Relaxed structures: Fm-3m Na2Te(111) on P63/mmc BN(0001)

1 cell of Na2Te(111) on 4 of BN(0001), with [01-1] along [11-20]; the film is strained by −2.0% and −2.0% in the plane and +1.4% along its normal. The learned potential PET-MAD placed the film on the substrate, for up to three pairs of terminations. DFT then relaxed up to 6 Å on each side of the interface, with the rest of the substrate held and the rest of the film rigid, and the same atoms of each slab alone.

The interface (24 B, 24 N, 10 Na and 5 Te atoms), relaxed in r2SCAN+rVV10:
63
Lattice="5.0046 0 0 -2.5023 4.3341 0 0 0 51.84" pbc="T T F"
N 1.268 0.723 6.744
N 3.77 0.723 6.744
B 0.017 1.445 6.745
B 2.519 1.445 6.745
N 0.016 2.89 6.744
N 2.519 2.89 6.744
B -1.234 3.612 6.745
B 1.268 3.612 6.745
B 1.242 0.713 10.068
B 3.744 0.713 10.068
N -0.01 1.436 10.068
N 2.493 1.436 10.068
B -0.01 2.88 10.068
B 2.493 2.88 10.068
N -1.261 3.603 10.068
N 1.241 3.603 10.068
N 1.251 0.722 13.436
N 3.753 0.722 13.436
B 0 1.445 13.436
B 2.502 1.445 13.436
N 0 2.889 13.436
N 2.502 2.889 13.436
B -1.251 3.612 13.436
B 1.251 3.612 13.436
B 1.251 0.722 16.672
B 3.753 0.722 16.672
N 0 1.445 16.672
N 2.502 1.445 16.672
B 0 2.889 16.672
B 2.502 2.889 16.672
N -1.251 3.612 16.672
N 1.251 3.612 16.672
N 1.263 0.73 20.007
N 3.766 0.73 20.007
B 0.012 1.453 20.008
B 2.514 1.452 20.006
N 0.012 2.897 20.005
N 2.515 2.897 20.007
B -1.239 3.619 20.008
B 1.263 3.619 20.008
B 1.261 0.731 23.325
B 3.77 0.731 23.326
N 0.013 1.455 23.317
B 0.013 2.901 23.328
B 2.515 2.906 23.31
N -1.238 3.623 23.297
N 1.265 3.623 23.3
N 2.515 1.457 23.369
Na 2.484 1.757 26.257
Te -0.018 3.206 27.183
Na -0.018 0.318 28.326
Na -0.018 3.209 30.35
Te -0.018 0.32 31.455
Na 2.484 1.765 32.537
Na -0.018 0.32 34.603
Te 2.484 1.765 35.685
Na -0.018 3.209 36.767
Na 2.484 1.765 38.834
Te -0.018 3.209 39.916
Na -0.017 0.315 41.001
Na -0.02 3.219 43.042
Te -0.018 0.327 44.176
Na 2.483 1.77 45.113

The strained slab of Fm-3m Na2Te(111) alone (10 Na and 5 Te atoms), relaxed in r2SCAN+rVV10:
15
Lattice="5.0046 0 0 -2.5023 4.3341 0 0 0 32" pbc="T T F"
Na 2.486 1.775 6.584
Te -0.014 3.219 7.51
Na -0.017 0.33 8.636
Na -0.017 3.21 10.671
Te -0.016 0.324 11.759
Na 2.486 1.768 12.841
Na -0.017 0.324 14.907
Te 2.486 1.768 15.989
Na -0.017 3.213 17.071
Na 2.485 1.768 19.137
Te -0.016 3.213 20.219
Na -0.016 0.319 21.305
Na -0.018 3.223 23.346
Te -0.016 0.33 24.479
Na 2.485 1.773 25.416
